Crystal record: BaZn2PBi (P4mm)

This crystal was derived from BaMg2PBi (P4mm; itself a randomly generated crystal) by replacing Mg by Zn.

How was it computed?
ABINIT relaxed the cell in PBEsol, with JTH v2.0 PAW datasets, a 30 Ha cutoff and 0.1 eV Gaussian smearing. A copy was also relaxed with the machine-learned potential PET-OMAD-S and PBEsol+D3(BJ) (GPAW).

Computing times, on virtual CPUs of a shared server
Method | k-points | One run
PBEsol (ABINIT) | 7×7×5 | not given
PBEsol+D3(BJ) (GPAW) | 7×7×5 | 2.2 min on 2 CPUs
r2SCAN+D3(BJ) (GPAW) | 7×7×5 | 8.1 min on 2 CPUs
HSE06 (VASP) | 4×4×3 | not given
PET-OMAD-S | n/a | 1 s on 1 CPU
One run is the wall time to compute the 5-atom cell from scratch, at fixed geometry with those k-points, plus any analysis of its bands, orbitals and charges, which differs between methods.

A machine-learned potential finds that this structure, once disturbed, distorts and gains at least 54 meV per atom. The density of states is a broadened average over interpolated bands, and can be 20% or more from the value at the Fermi level itself. The formation energy's elemental references include orthorhombic P.

Where are the atoms?
Tetragonal, P4mm (No. 99), with a = 4.456 Å, c = 7.178 Å
Zn 2c (0, 1/2, 0.554)
P 1b (1/2, 1/2, 0.412)
Ba 1b (1/2, 1/2, 0.977)
Bi 1a (0, 0, 0.804)

What does the calculation predict?
Formation energy (eV/atom): PBEsol gives −0.356, PET-OMAD-S gives −0.362, PBEsol+D3(BJ) gives −0.319
Volume per atom (Å³): PBEsol gives 28.51, PET-OMAD-S gives 28.41, PBEsol+D3(BJ) gives 27.26
Density of states at E_F (states/eV per atom): PBEsol gives 0.08, PBEsol+D3(BJ) gives 0.07

It has no band gap in PBEsol.

What is known of its stability?
At 0 K, PET-OMAD-S finds almost no stiffness against one strain.